Relaxed structures: amorphous Ni47Fe33B20

A learned potential made each cell by melting and quenching, and DFT then relaxed it at 0 K.

A cell of the glass, with its volume free (20 B, 33 Fe and 47 Ni atoms), relaxed in r2SCAN:
100
Lattice="10.0366 0 0 0 10.0366 0 0 0 10.0366" pbc="T T T"
Fe 5.432 2.661 0.11
Ni 4.683 5.06 0.09
Ni 9.565 7.479 0.093
Fe 3.417 9.279 0.41
B 5.141 0.606 0.657
Fe 5.897 8.621 0.696
Fe 9.536 5.147 0.801
Fe 2.119 5.326 0.838
Fe 7.061 6.45 0.799
B 1.324 1.879 0.974
Fe 9.267 2.193 1.118
Ni 0.798 9.499 1.068
Ni 3.239 1.385 1.327
Ni 7.101 0.705 1.448
B 7.284 2.779 1.542
Ni 3.86 7.088 1.626
Ni 8.205 8.582 1.567
Fe 6.209 4.506 1.915
Fe 3.791 3.784 2.049
Fe 1.051 7.279 2.015
B 9.104 0.23 2.12
Ni 1.215 3.489 2.113
Ni 5.439 2.135 2.451
Fe 4.974 9.654 2.617
Fe 8.576 4.128 2.719
B 0.362 5.361 2.651
Ni 0.818 1.14 2.813
Ni 8.614 6.584 2.757
Ni 6.266 7.439 2.848
Ni 2.482 9.081 2.857
Fe 2.428 5.52 3.219
Fe 8.177 1.816 3.313
Ni 10.034 8.949 3.43
B 7.01 5.583 3.506
Ni 7.569 9.516 3.616
Fe 3.423 1.076 3.685
B 2.559 3.457 3.725
Fe 4.84 5.21 3.715
Fe 4.062 7.51 3.922
Ni 6.764 3.633 4.322
Fe 0.56 4.172 4.312
Ni 0.385 6.683 4.253
B 1.427 0.022 4.49
Fe 6.099 1.2 4.454
Ni 4.457 3.013 4.605
B 8.827 3.222 4.702
Ni 1.737 2.076 4.923
Ni 5.499 9.048 5.002
Fe 9.513 0.767 5.06
Fe 8.463 5.312 5.122
Ni 6.185 6.575 5.116
Fe 8.459 7.88 5.129
Ni 2.943 9.115 5.339
Fe 2.397 6.686 5.37
Ni 2.784 4.337 5.57
B 7.429 9.842 5.604
B 4.381 5.685 5.699
Ni 0.636 8.555 5.919
Ni 7.853 2.15 6.043
Ni 3.826 1.181 6.088
B 5.804 2.545 6.131
Fe 0.095 3.187 6.435
Ni 0.513 5.561 6.369
Ni 6.053 4.577 6.461
B 7.406 6.292 6.602
Ni 4.356 7.487 6.635
B 4.464 9.473 6.705
B 2.436 2.476 6.773
Ni 6.822 8.219 6.843
Ni 6.099 0.624 6.864
Ni 1.2 0.745 6.868
Ni 8.621 9.875 7.212
Ni 4.319 3.064 7.397
Fe 9.096 7.171 7.461
Fe 8.416 4.555 7.571
Ni 1.943 7.068 7.566
Ni 4.065 5.373 7.671
Ni 1.965 4.168 7.779
Ni 2.86 9.232 7.913
Ni 6.692 2.713 8.047
B 1.202 2.343 8.051
Fe 9.057 2.012 8.34
Ni 6.479 6.163 8.391
Ni 5.241 8.886 8.44
B 5.619 4.311 8.519
Fe 0.487 8.958 8.458
Fe 4.138 1.03 8.765
Ni 0.45 5.683 8.796
B 2.541 5.72 8.935
Fe 7.601 8.286 9.108
Ni 6.617 0.55 9.171
B 8.423 6.078 9.186
Fe 4.154 7.142 9.249
Ni 1.633 0.947 9.345
Fe 2.989 3.21 9.73
Ni 0.598 3.345 9.66
Ni 8.936 0.113 9.841
B 7.581 2.066 9.899
Fe 7.538 4.185 9.891
Ni 1.937 7.579 9.892

A cell of the glass, with its volume free (20 B, 33 Fe and 47 Ni atoms), relaxed in r2SCAN:
100
Lattice="10.0565 0 0 0 10.0565 0 0 0 10.0565" pbc="T T T"
B 3.678 4.068 0.028
Fe 4.192 6.77 0.049
B 9.977 1.797 0.074
Fe 9.21 3.794 0.332
Fe 0.102 6.026 0.335
Ni 1.664 3.356 0.372
Fe 3.083 9.064 0.568
Ni 5.575 0.865 0.726
Fe 5.499 4.976 0.828
Ni 6.866 3.09 0.947
Ni 6.421 7.387 1.087
Ni 8.858 8.305 1.124
B 5.244 8.993 1.125
Fe 8.372 1.067 1.334
Ni 2.076 6.939 1.342
Ni 0.494 0.089 1.379
Ni 8.126 5.664 1.359
B 0.705 8.247 1.525
Ni 4.419 2.851 1.652
Ni 3.146 4.947 1.722
Fe 2.73 1.038 1.813
Ni 0.197 2.383 2.092
Ni 4.199 7.523 2.218
Ni 6.958 9.44 2.22
Fe 0.713 4.708 2.426
Ni 8.218 3.571 2.725
Ni 6.618 1.645 2.84
B 5.998 3.586 2.805
Ni 0.014 6.867 2.804
Ni 4.677 9.935 2.865
Ni 2.373 2.95 3.036
Ni 6.335 5.554 3.014
Ni 1.994 8.853 3.005
Ni 7.784 7.419 3.139
B 5.863 7.794 3.278
Ni 9.343 9.264 3.426
Ni 4.354 4.433 3.738
Fe 2.518 6.496 3.74
B 4.735 6.412 3.804
Fe 0.776 0.982 3.918
Fe 8.542 1.584 4.055
Fe 4.905 2.072 4.145
Fe 8.546 5.351 4.09
B 0.807 7.708 4.317
Ni 3.011 0.662 4.395
Ni 0.1 3.471 4.422
Fe 4.168 8.26 4.546
Fe 6.837 9.314 4.62
B 3.181 2.737 4.798
Ni 2.238 4.54 4.849
Ni 6.588 3.811 4.867
B 4.86 0.113 5.068
Fe 6.48 6.89 5.21
Fe 8.808 7.685 5.269
B 0.342 9.025 5.265
Fe 0.395 5.907 5.364
B 0.08 1.943 5.742
Fe 4.272 6.085 5.827
Fe 6.453 1.305 5.852
Fe 2.106 7.888 5.916
Fe 8.961 0.235 5.961
B 3.333 9.517 6.03
Ni 1.406 0.286 6.243
Ni 1.875 2.595 6.188
Ni 8.399 2.736 6.208
Fe 4.319 3.698 6.237
B 6.061 5.028 6.478
Ni 8.076 5.262 6.506
Fe 4.025 1.345 6.702
Ni 5.177 8.933 6.673
Ni 0.167 4.074 6.96
Fe 2.251 5.335 7.013
B 8.426 7.095 7.234
Ni 0.02 8.406 7.269
Fe 7.461 9.014 7.328
Ni 6.432 3.254 7.35
B 7.929 1.159 7.485
Ni 6.301 6.757 7.578
B 2.198 1.318 7.787
Ni 3.689 7.212 7.81
Fe 0.082 1.928 7.934
Ni 0.054 6.169 8.026
B 1.704 7.368 7.991
Ni 2.68 9.348 8.033
Ni 6.034 0.844 8.23
Fe 2.821 3.286 8.308
Fe 4.709 5.018 8.303
B 0.728 4.394 8.863
Fe 9.374 9.978 8.965
Ni 7.289 4.717 9.095
Fe 5.123 8.733 9.056
Fe 3.86 1.128 9.209
Ni 7.996 2.072 9.198
Ni 8.117 7.22 9.189
Ni 5.258 2.958 9.342
Ni 2.278 5.628 9.347
B 6.267 6.39 9.493
Ni 1.619 0.939 9.616
Ni 0.91 8.289 9.574
Fe 7.249 9.512 9.839

A cell of the glass, with its volume free (20 B, 33 Fe and 47 Ni atoms), relaxed in r2SCAN:
100
Lattice="10.0252 0 0 0 10.0252 0 0 0 10.0252" pbc="T T T"
Ni 9.684 2.973 0.062
Fe 9.697 8.332 0.271
Fe 2.832 8.748 0.337
B 5.514 1.289 0.356
Ni 7.317 2.572 0.449
B 8.172 4.419 0.507
B 5.934 6.685 0.466
Ni 0.813 0.524 0.666
Fe 3.811 6.515 0.671
Ni 6.023 4.687 0.798
Fe 9.639 6.021 0.754
Ni 7.164 8.314 0.859
Ni 3.506 1.363 1.011
Fe 4.877 9.339 1.291
Fe 1.678 5.009 1.436
B 8.766 9.684 1.576
Fe 3.757 4.017 1.676
Ni 6.915 0.511 1.806
Ni 1.36 2.515 1.923
Ni 1.599 7.428 1.904
Fe 7.603 6.076 2.012
Ni 5.431 2.467 2.066
Fe 9.154 1.626 2.318
Ni 5.49 7.231 2.348
Fe 9.599 4.247 2.356
B 3.503 8.066 2.366
Ni 7.433 3.609 2.577
Ni 2.706 9.866 2.65
Ni 0.325 9.393 2.711
Ni 3.444 6.227 3.052
Fe 9.566 6.971 3.145
B 6.147 8.952 3.126
Fe 3.23 2.255 3.267
Ni 8.104 8.868 3.268
Ni 4.987 0.528 3.446
Fe 5.676 4.949 3.419
Ni 7.091 1.597 3.896
Ni 1.315 5.691 3.871
Fe 1.119 3.469 4.103
Ni 1.178 1.106 4.18
Fe 1.913 8.341 4.283
Ni 4.382 8.29 4.283
Fe 8.193 5.321 4.381
Ni 3.521 4.463 4.531
Fe 6.654 7.118 4.528
B 9.798 8.687 4.506
Fe 8.948 2.989 4.566
B 6.917 3.564 4.572
Ni 5.042 2.693 4.659
B 4.673 6.25 4.776
Fe 8.974 0.616 4.965
Ni 6.633 9.534 5.035
Fe 3.343 0.472 5.158
B 5.475 0.964 5.563
Ni 0.365 7.035 5.589
Ni 2.552 2.644 5.731
B 1.943 4.729 5.71
Ni 2.896 6.577 5.661
Fe 5.868 4.77 5.957
Ni 8.536 8.375 6.032
B 0.737 1.659 6.138
B 7.884 4.133 6.118
Fe 9.869 4.793 6.084
Ni 6.81 2.41 6.297
Fe 0.715 9.512 6.274
Ni 5.143 7.068 6.609
B 6.698 8.185 6.554
Ni 3.259 8.84 6.737
Fe 7.714 6.185 6.874
Ni 4.497 1.93 6.996
Fe 9.133 2.676 6.984
B 1.691 7.667 7.019
Fe 3.688 4.389 7.069
Ni 8.084 0.454 7.195
Ni 5.562 9.668 7.161
Ni 2.368 1.001 7.432
Ni 1.533 5.706 7.449
Fe 1.3 3.378 7.612
B 5.525 3.463 7.687
Ni 9.743 7.277 7.945
Ni 3.358 6.981 8.231
B 9.36 9.228 8.156
Fe 7.417 3.979 8.311
Fe 0.235 1.123 8.393
Ni 7.519 8.427 8.369
Ni 6.394 1.538 8.546
Ni 9.612 4.936 8.632
Fe 5.372 5.529 8.568
Ni 1.394 8.963 8.555
B 8.352 2.07 8.729
Ni 4.221 0.324 8.987
Ni 5.241 8.02 9.175
Ni 2.872 4.8 9.297
B 2.302 0.575 9.4
Fe 7.65 6.248 9.417
Ni 4.698 3.048 9.476
B 6.257 9.759 9.533
Ni 1.478 6.724 9.601
Fe 2.131 2.658 9.691
Fe 8.349 0.355 9.776

A cell of the glass, with its volume free (20 B, 33 Fe and 47 Ni atoms), relaxed in r2SCAN:
100
Lattice="10.0401 0 0 0 10.0401 0 0 0 10.0401" pbc="T T T"
Fe 4.503 4.676 0.313
B 2.939 6.262 0.297
Fe 1.374 4.371 0.364
Fe 2.209 8.444 0.647
B 0.012 8.821 0.553
B 5.589 9.923 0.673
Fe 6.91 3.299 0.827
Fe 8.976 0.608 1.015
Fe 6.626 8.028 0.989
Fe 0.923 2.114 1.089
Ni 9.07 4.887 1.052
Fe 4.941 1.816 1.235
Ni 6.698 5.642 1.365
Fe 0.608 6.763 1.379
Ni 2.872 0.894 1.879
Ni 2.948 3.279 1.917
Fe 4.243 9.056 1.924
B 8.38 6.496 1.989
Ni 2.611 5.622 2.141
Ni 8.854 8.442 2.134
Ni 9.013 2.775 2.201
Fe 0.939 9.77 2.222
Fe 4.725 6.608 2.26
Fe 6.907 9.938 2.405
Ni 5.198 3.962 2.462
Ni 6.841 2.221 2.858
Fe 0.473 4.457 3.019
Ni 2.308 7.986 3.091
B 5.631 8.425 3.197
Ni 7.987 4.809 3.363
Fe 9.135 0.728 3.456
Fe 1.381 2.181 3.502
Ni 7.127 7.159 3.46
Ni 4.928 0.666 3.623
Fe 9.779 6.724 3.597
B 2.386 4.193 3.692
B 3.862 5.205 3.736
B 8.32 8.889 4.111
Ni 2.529 0.195 4.282
Fe 3.777 2.806 4.299
B 5.849 2.613 4.471
Ni 5.741 4.935 4.456
Fe 1.931 6.107 4.454
Fe 4.428 7.292 4.529
Ni 0.385 8.922 4.51
Ni 9.219 2.978 4.58
Ni 7.297 1.24 4.916
Fe 6.385 9.031 5.019
B 7.449 5.765 5.081
B 4.188 9.547 5.18
Fe 0.394 1.21 5.521
Ni 1.611 3.69 5.514
Fe 9.675 5.215 5.542
Ni 8.489 7.407 5.479
B 2.438 1.81 5.592
Fe 7.31 3.628 5.744
B 0.524 7.303 5.661
Ni 2.492 8.196 5.673
B 5.139 3.474 5.809
Ni 3.742 5.055 5.829
Ni 5.123 1.224 5.935
Ni 8.681 9.73 6.095
Ni 5.838 6.514 6.294
B 8.381 1.825 6.448
B 3.779 6.898 6.667
Ni 3.11 0.249 6.816
Fe 1.699 6.085 6.81
Ni 3.649 2.781 6.916
Ni 4.821 8.62 6.86
Ni 9.704 3.281 6.991
Ni 7.866 5.541 7.118
Fe 0.793 9.285 7.133
Ni 6.889 0.56 7.355
Fe 7.297 8.056 7.383
Ni 1.51 1.702 7.493
Ni 5.567 4.362 7.592
Ni 9.67 7.198 7.56
B 4.837 0.456 7.838
Ni 7.45 2.854 8.017
Ni 1.941 4.072 8.021
Ni 9.28 1.2 8.133
Fe 2.729 8.233 8.225
Ni 3.646 5.82 8.387
B 3.883 3.788 8.6
Fe 9.672 4.907 8.622
Ni 5.193 2.195 8.783
Fe 6.084 6.591 8.85
Ni 5.936 9.134 8.949
B 0.787 2.678 8.996
B 0.609 8.294 9.046
Fe 8.641 9.214 9.011
Ni 1.36 6.453 9.144
Ni 7.405 4.814 9.282
Ni 1.18 0.244 9.505
Ni 3.834 0.108 9.602
Ni 2.834 2.371 9.623
Fe 7.076 1.072 9.83
Ni 9.037 2.838 9.837
Fe 8.599 6.973 9.833
Ni 4.352 7.614 10.013
